Relaxed structures from a DFT study of the coincidence interface of Cu(001) with TiN(001)

They can include metastable forms and reference structures, such as a clean host or a free molecule. Learned potentials proposed many of the starting structures, and made any amorphous part.

A slab (Cu64N36Ti36), relaxed in r2SCAN with the first 18 atoms held:
136
Lattice="-7.5849 5.0566 0 -5.0566 -7.5849 0 0 0 28.6222" pbc="T T F"
Ti -5.488 -5.495 22.624
Ti -8.016 -3.81 22.624
N -5.909 -3.388 22.624
Ti -3.802 -2.967 22.624
Ti -10.545 -2.124 22.624
N -8.438 -1.703 22.624
Ti -6.331 -1.281 22.624
N -4.224 -0.86 22.624
Ti -2.117 -0.439 22.624
N -10.966 -0.017 22.624
Ti -8.859 0.404 22.624
N -6.752 0.826 22.624
Ti -4.645 1.247 22.624
N -2.538 1.668 22.624
N -9.28 2.511 22.624
Ti -7.174 2.932 22.624
N -5.067 3.354 22.624
N -7.595 5.039 22.624
Cu -5.915 -5.503 6.99
Cu -10.964 -2.98 6.993
Cu -8.443 -2.971 6.988
Cu -5.916 -2.956 6.985
Cu -3.376 -2.959 6.99
Cu -10.96 -0.45 6.985
Cu -8.432 -0.434 6.988
Cu -5.911 -0.426 6.993
Cu -3.375 -0.428 7.021
Cu -0.859 -0.449 7.021
Cu -8.432 2.083 7.006
Cu -5.909 2.09 6.998
Cu -3.387 2.096 7.006
Cu -4.63 -6.773 8.71
Cu -9.703 -4.229 8.742
Cu -7.171 -4.215 8.727
Cu -4.645 -4.231 8.694
Cu -9.686 -1.714 8.726
Cu -7.189 -1.691 8.726
Cu -4.661 -1.689 8.71
Cu -2.117 -1.728 8.746
Cu -9.704 0.81 8.727
Cu -7.172 0.823 8.742
Cu -4.661 0.844 8.748
Cu -2.117 0.851 8.746
Cu -7.158 3.335 8.748
Cu -5.848 -5.453 10.507
Cu -3.442 -3.009 10.507
Cu -5.915 -2.922 10.501
Cu -10.96 -0.484 10.501
Cu -3.414 -0.437 10.474
Cu -0.82 -0.44 10.474
Cu -10.926 -2.987 10.566
Cu -8.439 -2.973 10.561
Cu -8.437 -0.432 10.561
Cu -5.949 -0.419 10.566
Cu -8.438 2.027 10.564
Cu -5.909 2.09 10.592
Cu -3.381 2.152 10.564
Cu -2.238 -1.706 12.171
Cu -4.577 0.802 12.244
Cu -1.996 0.829 12.171
Cu -7.242 3.377 12.244
Cu -7.053 -4.131 12.294
Cu -9.823 0.726 12.294
Cu -4.531 -6.714 12.383
Cu -4.645 -4.231 12.4
Cu -9.652 -1.762 12.36
Cu -4.759 -1.748 12.383
Cu -7.224 -1.644 12.36
Cu -9.86 -4.276 12.7
Cu -7.015 0.87 12.7
Cu -8.043 -5.53 13.867
Cu -3.35 -0.479 13.934
Cu -0.884 -0.398 13.934
Cu -8.833 2.124 13.867
Cu -8.223 -3.032 14.179
Cu -8.653 -0.374 14.179
Cu -5.505 -5.512 14.347
Cu -3.785 -2.95 14.347
Cu -10.742 -2.232 14.437
Cu -6.133 -1.173 14.437
Cu -5.086 1.182 14.522
Cu -6.732 2.997 14.522
N -8.013 -3.783 16.341
N -8.863 0.377 16.341
N -5.49 -5.488 16.355
Ti -10.03 -4.228 16.427
Ti -5.939 -3.399 16.398
N -3.8 -2.974 16.355
Ti -1.71 -2.489 16.387
N -10.556 -2.122 16.411
Ti -8.438 -1.703 16.449
N -6.319 -1.284 16.411
Ti -4.214 -0.86 16.434
N -2.117 -0.439 16.416
Ti -10.936 -0.007 16.398
Ti -0.019 -0.017 16.434
Ti -6.845 0.822 16.427
Ti -2.523 1.612 16.387
N -4.652 1.252 16.45
N -7.167 2.928 16.45
N -3.385 -5.07 18.428
N -5.906 -3.392 18.428
N -1.699 -2.546 18.443
N -2.534 1.668 18.443
Ti -5.487 -5.493 18.473
Ti -8.005 -3.815 18.497
Ti -3.804 -2.969 18.473
Ti -10.546 -2.125 18.491
N -8.438 -1.703 18.466
Ti -6.33 -1.281 18.491
N -4.227 -0.862 18.459
Ti -2.117 -0.439 18.515
Ti -8.87 0.41 18.497
N -6.76 0.826 18.455
Ti -4.651 1.246 18.487
Ti -7.167 2.934 18.487
N -5.059 3.353 18.455
N -7.592 5.042 18.459
N -5.484 -5.493 20.612
N -8.013 -3.812 20.621
Ti -5.915 -3.393 20.556
N -3.807 -2.969 20.612
Ti -1.7 -2.544 20.565
N -10.547 -2.123 20.619
Ti -8.438 -1.703 20.563
N -6.329 -1.283 20.619
Ti -4.219 -0.863 20.564
N -2.117 -0.439 20.63
Ti -10.96 -0.013 20.556
Ti -0.015 -0.014 20.564
N -8.862 0.406 20.621
Ti -6.764 0.822 20.566
N -4.648 1.246 20.623
Ti -2.534 1.667 20.565
N -7.17 2.933 20.623
Ti -5.055 3.357 20.566

A slab (Cu65N36Ti36), relaxed in r2SCAN with the first 18 atoms held:
137
Lattice="-7.5849 5.0566 0 -5.0566 -7.5849 0 0 0 28.6222" pbc="T T F"
Ti -5.476 -5.479 22.624
Ti -8.004 -3.793 22.624
N -5.897 -3.372 22.624
Ti -3.79 -2.95 22.624
Ti -10.533 -2.108 22.624
N -8.426 -1.686 22.624
Ti -6.319 -1.265 22.624
N -4.212 -0.843 22.624
Ti -2.105 -0.422 22.624
N -10.954 -0.001 22.624
Ti -8.847 0.421 22.624
N -6.74 0.842 22.624
Ti -4.633 1.263 22.624
N -2.526 1.685 22.624
N -9.268 2.528 22.624
Ti -7.162 2.949 22.624
N -5.055 3.37 22.624
N -7.583 5.056 22.624
Cu -8.079 -5.084 6.875
Cu -5.556 -5.094 6.874
Cu -10.602 -2.563 6.874
Cu -8.081 -2.572 6.873
Cu -5.551 -2.567 6.869
Cu -3.022 -2.56 6.904
Cu -10.603 -0.033 6.893
Cu -8.084 -0.036 6.889
Cu -5.551 -0.034 6.864
Cu -3.017 -0.032 6.893
Cu -0.498 -0.04 6.895
Cu -8.079 2.489 6.905
Cu -5.551 2.497 6.869
Cu -4.285 -6.358 8.596
Cu -6.822 -6.33 8.621
Cu -9.341 -3.837 8.623
Cu -6.819 -3.818 8.62
Cu -4.308 -3.829 8.61
Cu -9.335 -1.325 8.619
Cu -6.813 -1.311 8.6
Cu -4.309 -1.284 8.606
Cu -1.758 -1.297 8.638
Cu -9.344 1.223 8.637
Cu -6.793 1.215 8.608
Cu -4.293 1.245 8.603
Cu -6.792 3.758 8.615
Cu -5.552 -5.065 10.429
Cu -10.596 -2.592 10.439
Cu -3.089 -2.564 10.387
Cu -5.578 -2.525 10.436
Cu -10.631 -0.083 10.387
Cu -8.033 -0.077 10.377
Cu -3.068 0.007 10.371
Cu -0.468 0.008 10.386
Cu -8.016 2.485 10.389
Cu -8.078 -5.057 10.466
Cu -8.084 -2.597 10.466
Cu -5.555 -0.03 10.458
Cu -5.528 2.459 10.452
Cu -1.827 -1.242 11.976
Cu -9.285 1.166 11.975
Cu -4.274 -6.353 12.248
Cu -6.78 -6.327 12.228
Cu -4.316 -3.793 12.2
Cu -9.35 -1.337 12.244
Cu -6.861 -1.241 12.225
Cu -4.232 1.177 12.217
Cu -6.81 3.73 12.189
Cu -6.736 -3.788 12.305
Cu -9.436 -3.87 12.362
Cu -4.388 -1.33 12.396
Cu -6.716 1.267 12.463
Cu -0.519 -0.173 13.794
Cu -10.554 0.137 13.774
Cu -7.989 -5.108 13.909
Cu -8.084 -2.555 13.928
Cu -9.192 2.493 13.858
Cu -2.934 -0.262 14.038
Cu -8.157 0.136 14.097
Cu -5.423 -5.266 14.279
Cu -10.659 -2.343 14.286
Cu -4.007 -2.775 14.444
Cu -6.026 -1.183 14.461
Cu -4.958 1.168 14.478
Cu -6.866 2.833 14.47
N -5.478 -5.471 16.345
Ti -10.03 -4.206 16.404
N -8.002 -3.791 16.391
Ti -5.967 -3.379 16.402
N -3.793 -2.94 16.42
Ti -1.686 -2.518 16.401
N -10.532 -2.113 16.351
Ti -8.44 -1.66 16.395
N -6.304 -1.263 16.432
Ti -4.187 -0.836 16.449
N -2.116 -0.412 16.398
Ti -10.945 0.007 16.379
Ti -0.004 -0.007 16.391
N -8.831 0.409 16.381
Ti -6.774 0.837 16.447
N -4.645 1.26 16.437
Ti -2.507 1.647 16.388
N -7.157 2.938 16.431
N -7.578 -5.9 18.443
N -3.373 -5.057 18.432
N -10.106 -4.211 18.439
N -5.9 -3.375 18.436
N -12.634 -2.528 18.437
N -8.429 -1.685 18.445
N -9.268 2.527 18.447
Ti -5.474 -5.478 18.473
Ti -8.002 -3.793 18.497
Ti -3.794 -2.956 18.481
Ti -10.533 -2.106 18.474
Ti -6.321 -1.27 18.491
N -4.21 -0.845 18.467
Ti -2.096 -0.422 18.505
Ti -8.857 0.421 18.5
N -6.742 0.843 18.465
Ti -4.63 1.269 18.491
Ti -7.155 2.954 18.482
Ti -5.055 -7.582 20.56
Ti -7.577 -5.902 20.564
N -5.472 -5.478 20.61
Ti -10.101 -4.208 20.563
N -8.003 -3.793 20.624
Ti -5.905 -3.378 20.562
N -3.794 -2.953 20.617
N -10.535 -2.107 20.61
Ti -8.431 -1.684 20.563
N -6.318 -1.266 20.621
Ti -4.204 -0.843 20.567
N -2.102 -0.423 20.626
Ti -10.952 -0.003 20.56
N -8.85 0.422 20.623
Ti -6.747 0.841 20.567
N -4.633 1.265 20.622
Ti -9.269 2.528 20.567
N -7.157 2.951 20.618

A slab (Cu65N36Ti36), relaxed in r2SCAN with the first 18 atoms held:
137
Lattice="-7.5849 5.0566 0 -5.0566 -7.5849 0 0 0 28.6222" pbc="T T F"
N -7.578 -5.897 22.624
Ti -5.471 -5.476 22.624
N -10.106 -4.212 22.624
Ti -7.999 -3.79 22.624
N -5.892 -3.369 22.624
Ti -3.785 -2.948 22.624
N -12.634 -2.526 22.624
Ti -10.527 -2.105 22.624
N -8.42 -1.684 22.624
Ti -6.314 -1.262 22.624
N -4.207 -0.841 22.624
Ti -2.1 -0.419 22.624
N -10.949 0.002 22.624
Ti -8.842 0.423 22.624
N -6.735 0.845 22.624
Ti -4.628 1.266 22.624
N -9.263 2.53 22.624
Ti -7.156 2.952 22.624
Cu -6.637 -5.661 6.879
Cu -4.125 -5.659 6.884
Cu -11.706 -3.13 6.876
Cu -9.177 -3.13 6.87
Cu -6.644 -3.132 6.875
Cu -4.114 -3.135 6.881
Cu -9.179 -0.596 6.899
Cu -6.649 -0.601 6.907
Cu -4.117 -0.598 6.897
Cu -1.587 -0.596 6.88
Cu -9.168 1.923 6.903
Cu -6.641 1.928 6.911
Cu -4.116 1.922 6.892
Cu -5.373 -6.921 8.631
Cu -7.9 -4.395 8.605
Cu -5.391 -4.399 8.627
Cu -10.455 -1.874 8.613
Cu -7.927 -1.888 8.609
Cu -5.38 -1.886 8.613
Cu -2.848 -1.862 8.604
Cu -10.464 0.656 8.629
Cu -7.91 0.662 8.641
Cu -5.372 0.661 8.64
Cu -2.827 0.671 8.625
Cu -7.909 3.215 8.624
Cu -5.368 3.213 8.615
Cu -6.69 -3.158 10.433
Cu -4.144 -3.123 10.428
Cu -6.642 -0.671 10.39
Cu -9.213 -0.645 10.376
Cu -4.067 -0.621 10.393
Cu -9.211 1.954 10.391
Cu -6.632 1.985 10.391
Cu -4.076 1.973 10.389
Cu -6.613 -5.666 10.473
Cu -4.153 -5.662 10.473
Cu -11.672 -3.111 10.47
Cu -9.185 -3.137 10.465
Cu -1.558 -0.584 10.454
Cu -7.957 0.586 11.991
Cu -5.321 0.712 11.98
Cu -7.971 -4.432 12.238
Cu -5.425 -1.905 12.212
Cu -10.389 -1.806 12.216
Cu -10.461 0.72 12.216
Cu -7.883 3.169 12.183
Cu -5.422 -4.32 12.277
Cu -2.86 -1.833 12.253
Cu -2.809 0.677 12.259
Cu -5.332 -7.038 12.423
Cu -7.887 -1.963 12.373
Cu -5.425 3.289 12.522
Cu -4.312 -0.531 13.765
Cu -6.64 1.023 13.845
Cu -9.064 1.929 13.816
Cu -4.095 -5.507 13.897
Cu -6.64 -5.605 13.953
Cu -8.958 -0.496 14.002
Cu -4.235 1.849 14.135
Cu -3.968 -2.956 14.283
Cu -1.868 -0.587 14.308
Cu -6.506 -1.438 14.425
Cu -8.07 -3.526 14.454
Cu -10.423 -2.463 14.49
Cu -7.092 3.299 14.48
N -3.793 -2.954 16.347
Ti -5.059 -7.494 16.407
N -5.478 -5.474 16.391
N -7.999 -3.776 16.431
Ti -5.886 -3.432 16.406
N -10.524 -2.116 16.439
Ti -8.427 -1.665 16.446
N -6.324 -1.264 16.41
Ti -4.215 -0.832 16.375
N -2.095 -0.422 16.363
Ti -10.907 0.021 16.386
N -8.85 0.414 16.407
Ti -6.762 0.836 16.396
N -4.614 1.282 16.371
Ti -2.537 1.676 16.407
Ti -9.258 2.521 16.401
N -7.145 2.956 16.434
Ti -5.046 3.326 16.444
N -5.052 -7.578 18.443
N -7.579 -5.901 18.449
N -5.889 -3.37 18.436
N -4.207 -0.845 18.432
N -10.949 0.007 18.444
N -6.735 0.844 18.445
N -9.265 2.535 18.442
Ti -5.469 -5.474 18.5
N -10.107 -4.216 18.463
Ti -7.996 -3.792 18.492
Ti -3.786 -2.945 18.474
Ti -10.532 -2.104 18.49
N -8.419 -1.683 18.467
Ti -6.308 -1.265 18.481
Ti -2.102 -0.42 18.478
Ti -8.843 0.429 18.509
Ti -4.63 1.254 18.498
Ti -7.161 2.958 18.483
Ti -5.055 -7.573 20.564
N -5.471 -5.475 20.626
N -7.998 -3.79 20.622
Ti -5.886 -3.376 20.561
N -3.786 -2.944 20.611
N -10.528 -2.106 20.623
Ti -8.421 -1.677 20.567
N -6.311 -1.266 20.617
Ti -4.206 -0.838 20.561
N -2.101 -0.422 20.613
Ti -10.947 0.007 20.565
N -8.841 0.426 20.629
Ti -6.736 0.843 20.567
N -4.63 1.263 20.623
Ti -2.524 1.683 20.563
Ti -9.267 2.53 20.561
N -7.159 2.955 20.62
Ti -5.048 3.364 20.567

A slab (Cu66N36Ti36), relaxed in r2SCAN with the first 18 atoms held:
138
Lattice="-7.5849 5.0566 0 -5.0566 -7.5849 0 0 0 28.6222" pbc="T T F"
Ti -5.478 -5.479 22.624
N -3.371 -5.058 22.624
Ti -8.006 -3.794 22.624
N -5.899 -3.372 22.624
Ti -3.793 -2.951 22.624
N -1.686 -2.53 22.624
Ti -10.535 -2.108 22.624
N -8.428 -1.687 22.624
Ti -6.321 -1.266 22.624
N -4.214 -0.844 22.624
Ti -2.107 -0.423 22.624
N 0 -0.001 22.624
Ti -8.849 0.42 22.624
N -6.742 0.841 22.624
Ti -4.635 1.263 22.624
N -2.528 1.684 22.624
Ti -7.164 2.948 22.624
N -5.057 3.37 22.624
Cu -6.324 -5.06 6.764
Cu -3.788 -5.054 6.792
Cu -11.371 -2.528 6.785
Cu -8.855 -2.536 6.8
Cu -6.326 -2.53 6.787
Cu -3.791 -2.526 6.802
Cu -8.851 -0.005 6.802
Cu -6.316 -0.001 6.787
Cu -3.786 0.005 6.8
Cu -1.271 -0.003 6.785
Cu -8.854 2.523 6.792
Cu -6.318 2.529 6.764
Cu -3.793 2.527 6.769
Cu -5.071 -6.317 8.502
Cu -10.111 -3.823 8.526
Cu -7.586 -3.817 8.519
Cu -5.08 -3.804 8.512
Cu -2.528 -3.794 8.53
Cu -10.127 -1.277 8.538
Cu -7.583 -1.269 8.519
Cu -5.058 -1.262 8.519
Cu -2.515 -1.254 8.538
Cu -7.562 1.273 8.512
Cu -5.056 1.286 8.519
Cu -2.53 1.292 8.526
Cu -7.57 3.786 8.502
Cu -3.869 -5.083 10.308
Cu -11.405 -2.597 10.3
Cu -8.842 -2.582 10.283
Cu -6.326 -2.551 10.308
Cu -3.803 -2.551 10.285
Cu -8.838 0.019 10.285
Cu -6.316 0.02 10.308
Cu -3.8 0.051 10.283
Cu -1.237 0.066 10.3
Cu -8.773 2.552 10.308
Cu -6.365 -5.052 10.405
Cu -6.276 2.521 10.405
Cu -3.793 2.527 10.432
Cu -10.138 -1.385 11.897
Cu -2.504 -1.146 11.897
Cu -2.528 -3.794 11.968
Cu -5.059 -1.367 12.043
Cu -7.583 -1.164 12.043
Cu -7.606 -3.676 12.135
Cu -5.035 1.145 12.135
Cu -5.112 -6.34 12.183
Cu -5.046 -3.857 12.246
Cu -7.596 1.326 12.246
Cu -7.529 3.809 12.183
Cu -10.03 -4.037 12.638
Cu -2.612 1.506 12.638
Cu -1.685 -2.414 13.683
Cu -10.956 -0.117 13.683
Cu -6.344 -2.481 13.847
Cu -8.912 -2.015 13.801
Cu -3.729 -0.516 13.801
Cu -6.298 -0.05 13.847
Cu -11.377 -2.455 13.972
Cu -1.264 -0.077 13.972
Cu -5.698 -5.239 14.375
Cu -3.972 -2.942 14.397
Cu -8.669 0.411 14.397
Cu -6.943 2.708 14.375
Cu -8.02 -4.15 14.478
Cu -4.621 1.619 14.478
N -5.487 -5.47 16.399
Ti -10.128 -4.132 16.409
N -8.017 -3.795 16.432
Ti -5.915 -3.352 16.423
N -3.799 -2.948 16.395
Ti -1.688 -2.488 16.367
N -10.547 -2.113 16.398
Ti -8.383 -1.679 16.382
N -6.321 -1.266 16.426
Ti -4.259 -0.852 16.382
N -2.094 -0.418 16.398
Ti -10.953 -0.043 16.367
Ti 0 -0.001 16.408
N -8.842 0.417 16.395
Ti -6.727 0.821 16.423
N -4.625 1.264 16.432
Ti -2.513 1.601 16.409
N -7.155 2.939 16.399
N -3.37 -5.056 18.431
N -10.115 -4.21 18.447
N -8.428 -1.683 18.443
N -4.214 -0.848 18.443
N 0 -0.001 18.448
N -2.527 1.679 18.447
N -9.271 2.525 18.431
Ti -5.477 -5.478 18.483
Ti -8.013 -3.799 18.481
N -5.899 -3.375 18.454
Ti -3.786 -2.954 18.475
Ti -10.531 -2.097 18.501
Ti -6.321 -1.266 18.515
Ti -2.111 -0.434 18.501
Ti -8.856 0.423 18.475
N -6.742 0.844 18.454
Ti -4.629 1.268 18.481
Ti -7.164 2.947 18.483
N -5.477 -5.478 20.617
Ti -10.116 -4.206 20.565
N -8.006 -3.797 20.619
Ti -5.898 -3.369 20.564
N -3.791 -2.955 20.612
Ti -1.689 -2.524 20.565
N -10.533 -2.106 20.625
Ti -8.426 -1.683 20.566
N -6.321 -1.266 20.631
Ti -4.215 -0.848 20.566
N -2.108 -0.425 20.625
Ti -10.953 -0.007 20.565
Ti 0 -0.001 20.561
N -8.851 0.424 20.612
Ti -6.743 0.838 20.564
N -4.636 1.266 20.619
Ti -2.525 1.675 20.565
N -7.164 2.947 20.617

A slab (Cu67N36Ti36), relaxed in r2SCAN with the first 18 atoms held:
139
Lattice="-7.5849 5.0566 0 -5.0566 -7.5849 0 0 0 28.6222" pbc="T T F"
Ti -5.478 -5.479 22.624
N -3.371 -5.058 22.624
Ti -8.006 -3.794 22.624
N -5.899 -3.372 22.624
Ti -3.792 -2.951 22.624
N -1.686 -2.53 22.624
Ti -10.535 -2.108 22.624
N -8.428 -1.687 22.624
Ti -6.321 -1.266 22.624
N -4.214 -0.844 22.624
Ti -2.107 -0.423 22.624
N 0 -0.001 22.624
Ti -8.849 0.42 22.624
N -6.742 0.841 22.624
Ti -4.635 1.263 22.624
N -2.528 1.684 22.624
Ti -7.163 2.948 22.624
N -5.057 3.37 22.624
Cu -6.316 -5.066 6.624
Cu -3.786 -5.074 6.624
Cu -11.379 -2.533 6.649
Cu -8.854 -2.526 6.639
Cu -3.802 -2.528 6.636
Cu -8.839 -0.003 6.636
Cu -3.787 -0.005 6.639
Cu -1.262 0.002 6.649
Cu -8.855 2.543 6.624
Cu -6.325 2.535 6.624
Cu -3.792 2.527 6.594
Cu -6.329 -2.525 6.666
Cu -6.313 -0.006 6.666
Cu -7.612 -3.831 8.347
Cu -2.528 -3.794 8.337
Cu -5.029 1.3 8.347
Cu -5.063 -6.322 8.386
Cu -10.103 -3.809 8.372
Cu -5.05 -3.823 8.352
Cu -10.114 -1.269 8.376
Cu -7.604 -1.267 8.398
Cu -5.038 -1.264 8.398
Cu -2.527 -1.262 8.376
Cu -7.591 1.292 8.352
Cu -2.538 1.278 8.372
Cu -7.578 3.791 8.386
Cu -6.33 -2.631 10.08
Cu -6.311 0.1 10.08
Cu -6.383 -5.062 10.202
Cu -3.792 -5.048 10.173
Cu -8.856 -2.607 10.182
Cu -3.744 -2.578 10.16
Cu -11.347 -2.544 10.164
Cu -8.897 0.047 10.16
Cu -1.294 0.013 10.164
Cu -3.786 0.076 10.182
Cu -8.85 2.517 10.173
Cu -6.258 2.531 10.202
Cu -3.792 2.527 10.318
Cu -5.131 -1.334 11.674
Cu -7.51 -1.197 11.674
Cu -5.109 -6.287 11.829
Cu -7.532 3.756 11.829
Cu -10.07 -1.357 11.911
Cu -2.572 -1.174 11.911
Cu -4.984 -3.829 12.054
Cu -2.528 -3.794 12.109
Cu -7.519 -3.749 12.082
Cu -5.122 1.218 12.082
Cu -7.658 1.298 12.054
Cu -10.008 -3.841 12.371
Cu -2.633 1.31 12.371
Cu -3.681 -5.383 13.648
Cu -8.961 2.852 13.648
Cu -6.104 -2.521 13.733
Cu -8.4 -1.722 13.675
Cu -4.242 -0.809 13.675
Cu -6.537 -0.01 13.733
Cu 0 -0.001 13.742
Cu -6.084 -5.211 13.988
Cu -6.558 2.68 13.988
Cu -8.192 -3.98 14.446
Cu -3.68 -3.063 14.37
Cu -8.962 0.532 14.37
Cu -4.449 1.449 14.446
Cu -10.428 -2.514 14.477
Cu -2.214 -0.017 14.477
Ti -7.547 -5.861 16.449
N -5.483 -5.462 16.408
Ti -3.408 -5.077 16.378
N -8.009 -3.801 16.436
Ti -5.899 -3.376 16.378
N -3.792 -2.951 16.384
N -10.538 -2.12 16.422
Ti -8.37 -1.68 16.366
N -6.321 -1.266 16.428
Ti -4.272 -0.851 16.366
N -2.103 -0.411 16.422
Ti 0 -0.001 16.372
N -8.849 0.42 16.384
Ti -6.743 0.844 16.378
N -4.633 1.27 16.436
Ti -9.234 2.546 16.378
N -7.159 2.931 16.408
Ti -5.094 3.33 16.449
N -5.895 -3.371 18.44
N -1.688 -2.531 18.433
N -8.428 -1.684 18.437
N -4.213 -0.847 18.437
N -10.953 0 18.433
N 0 -0.001 18.442
N -6.746 0.839 18.44
N -7.582 -5.898 18.465
Ti -5.466 -5.478 18.504
Ti -8.005 -3.778 18.495
Ti -3.791 -2.944 18.471
Ti -10.535 -2.107 18.48
Ti -6.321 -1.266 18.5
Ti -2.106 -0.424 18.48
Ti -8.851 0.413 18.471
Ti -4.637 1.247 18.495
Ti -7.175 2.947 18.504
N -5.059 3.367 18.465
Ti -7.577 -5.901 20.564
N -5.475 -5.479 20.626
Ti -3.373 -5.057 20.562
N -8.007 -3.792 20.623
Ti -5.895 -3.372 20.566
N -3.789 -2.951 20.61
N -10.532 -2.106 20.617
Ti -8.421 -1.681 20.569
N -6.321 -1.266 20.627
Ti -4.221 -0.85 20.569
N -2.11 -0.425 20.617
Ti 0 -0.001 20.571
N -8.853 0.42 20.61
Ti -6.747 0.841 20.566
N -4.634 1.261 20.623
Ti -9.268 2.526 20.562
N -7.166 2.948 20.626
Ti -5.065 3.37 20.564

A periodic cell (Cu105N36Ti36), relaxed in r2SCAN with the first 31 atoms held:
177
Lattice="-7.5849 5.0566 0 -5.0566 -7.5849 0 3.7924 -2.5283 23.6599" pbc="T T T"
Cu -4.976 -3.881 1.037
Cu -2.622 -1.35 1.037
Cu -10.026 -1.182 1.037
Cu -7.671 1.349 1.037
Cu -10.14 -3.79 1.299
Cu -7.582 -3.771 1.303
Cu -5.066 1.238 1.303
Cu -2.508 1.258 1.299
Cu -5.044 -6.359 1.376
Cu -7.55 -1.251 1.376
Cu -5.097 -1.281 1.376
Cu -7.603 3.827 1.376
Cu -2.531 -3.795 1.48
Ti -2.957 -7.204 22.516
Ti -5.435 -5.485 22.516
N -3.383 -5.059 22.521
Ti -1.307 -4.628 22.514
Ti -8.01 -3.84 22.52
Ti -3.756 -2.961 22.514
N -1.68 -2.531 22.521
Ti 0.373 -2.104 22.516
N 2.524 -1.684 22.519
Ti -2.106 -0.385 22.516
N -0.003 -0.002 22.476
Ti -4.637 1.307 22.52
N -2.53 1.68 22.519
N -0.868 -6.724 22.598
N 0.86 -4.192 22.6
N -5.922 -3.397 22.6
Ti -6.324 -1.266 22.554
N -4.195 -0.865 22.598
Cu -6.308 -5.034 3.022
Cu -8.876 -2.515 3.022
Cu -3.771 -0.017 3.022
Cu -6.34 2.502 3.022
Cu -3.795 2.526 3.046
Cu -3.792 -5.083 3.06
Cu -6.301 -2.559 3.063
Cu -11.347 -2.507 3.059
Cu -3.821 -2.534 3.059
Cu -1.271 -2.506 3.06
Cu -8.827 0.002 3.059
Cu -6.346 0.027 3.063
Cu -1.301 -0.025 3.059
Cu -5.069 -6.328 4.835
Cu -10.118 -3.799 4.826
Cu -7.593 -3.79 4.827
Cu -2.531 -3.795 4.846
Cu -7.587 -1.278 4.843
Cu -5.061 -1.255 4.843
Cu 0.007 -1.261 4.835
Cu -5.055 1.257 4.827
Cu -2.53 1.267 4.826
Cu -5.053 -3.803 4.851
Cu -10.104 -1.259 4.851
Cu -2.544 -1.274 4.851
Cu -7.594 1.271 4.851
Cu -3.789 -7.584 6.625
Cu -6.332 -5.059 6.615
Cu -3.796 -5.065 6.637
Cu -8.859 -2.542 6.634
Cu -6.326 -2.532 6.629
Cu -3.799 -2.528 6.641
Cu -1.267 -2.524 6.637
Cu -8.849 -0.004 6.641
Cu -6.322 0 6.629
Cu -3.789 0.009 6.634
Cu -1.273 -0.005 6.625
Cu -6.316 2.526 6.615
Cu -3.795 2.526 6.616
Cu -5.079 -6.321 8.399
Cu -2.542 -6.338 8.43
Cu -10.115 -3.822 8.424
Cu -7.593 -3.817 8.415
Cu -5.083 -3.807 8.407
Cu -2.531 -3.795 8.412
Cu -7.588 -1.275 8.407
Cu -5.06 -1.258 8.407
Cu -2.52 -1.251 8.43
Cu 0.017 -1.268 8.399
Cu -7.565 1.275 8.407
Cu -5.054 1.285 8.415
Cu -2.532 1.289 8.424
Cu -3.822 -7.651 10.191
Cu -3.867 -5.085 10.184
Cu -1.254 -5.039 10.16
Cu -8.847 -2.582 10.17
Cu -6.327 -2.551 10.185
Cu -3.809 -2.55 10.16
Cu -1.196 -2.504 10.184
Cu -6.321 0.019 10.185
Cu -3.8 0.049 10.17
Cu -1.241 0.062 10.191
Cu -6.367 -5.056 10.289
Cu -6.28 2.524 10.289
Cu -3.795 2.526 10.314
Cu -2.55 -6.43 11.777
Cu -2.531 -3.795 11.834
Cu -2.512 -1.159 11.777
Cu -5.062 -1.364 11.914
Cu -7.586 -1.168 11.914
Cu -7.604 -3.679 12.006
Cu -5.043 1.147 12.006
Cu -5.108 -6.342 12.061
Cu -5.047 -3.854 12.111
Cu -0.016 -3.735 12.111
Cu 0.045 -1.247 12.061
Cu -10.038 -4.026 12.487
Cu -2.609 1.493 12.487
Cu -3.378 -5.165 13.557
Cu -1.685 -2.424 13.557
Cu -6.346 -2.484 13.72
Cu -8.91 -2.02 13.677
Cu -3.738 -0.512 13.677
Cu -6.301 -0.049 13.72
Cu -3.791 -7.51 13.852
Cu -1.272 -0.079 13.852
Cu -5.705 -5.234 14.246
Cu 0.642 -2.355 14.246
Cu -1.085 -4.654 14.271
Cu -8.024 -4.156 14.346
Cu -3.977 -2.935 14.271
Cu -4.624 1.623 14.346
Ti -3.369 -5.1 16.243
Ti -1.693 -2.489 16.243
Ti -2.544 -9.192 16.288
N -2.967 -7.17 16.26
Ti -0.795 -6.738 16.269
N -5.492 -5.47 16.267
N -1.258 -4.643 16.267
Ti 0.854 -4.243 16.307
N -8.019 -3.794 16.303
Ti -5.917 -3.346 16.307
N -3.804 -2.946 16.267
N 0.429 -2.119 16.267
N -6.324 -1.266 16.304
Ti -4.268 -0.851 16.269
N -2.095 -0.419 16.26
Ti -0.003 -0.002 16.278
N -4.628 1.262 16.303
Ti -2.518 1.603 16.288
N -0.844 -6.741 18.337
Ti -5.479 -5.474 18.349
N -3.372 -5.058 18.303
Ti -1.275 -4.633 18.349
N 0.84 -4.215 18.346
N -5.902 -3.374 18.346
Ti -3.788 -2.956 18.349
N -1.69 -2.531 18.303
Ti 0.416 -2.115 18.349
N 2.523 -1.683 18.321
N -4.219 -0.848 18.337
N -0.003 -0.002 18.312
N -2.529 1.679 18.321
Ti -2.944 -7.155 18.368
Ti -8.013 -3.802 18.355
Ti -6.324 -1.266 18.404
Ti -2.119 -0.435 18.368
Ti -4.634 1.27 18.355
Ti -2.536 -9.263 20.445
Ti -3.368 -5.068 20.443
Ti -1.695 -2.521 20.443
Ti -0.003 -0.002 20.441
Ti -2.526 1.674 20.445
N -2.95 -7.166 20.477
Ti -0.839 -6.741 20.474
N -5.477 -5.478 20.469
N -1.266 -4.636 20.473
Ti 0.84 -4.225 20.47
N -8.006 -3.794 20.482
Ti -5.902 -3.364 20.47
N -3.797 -2.953 20.473
N 0.415 -2.111 20.469
N -6.324 -1.266 20.521
Ti -4.223 -0.848 20.474
N -2.113 -0.423 20.477
N -4.641 1.262 20.482
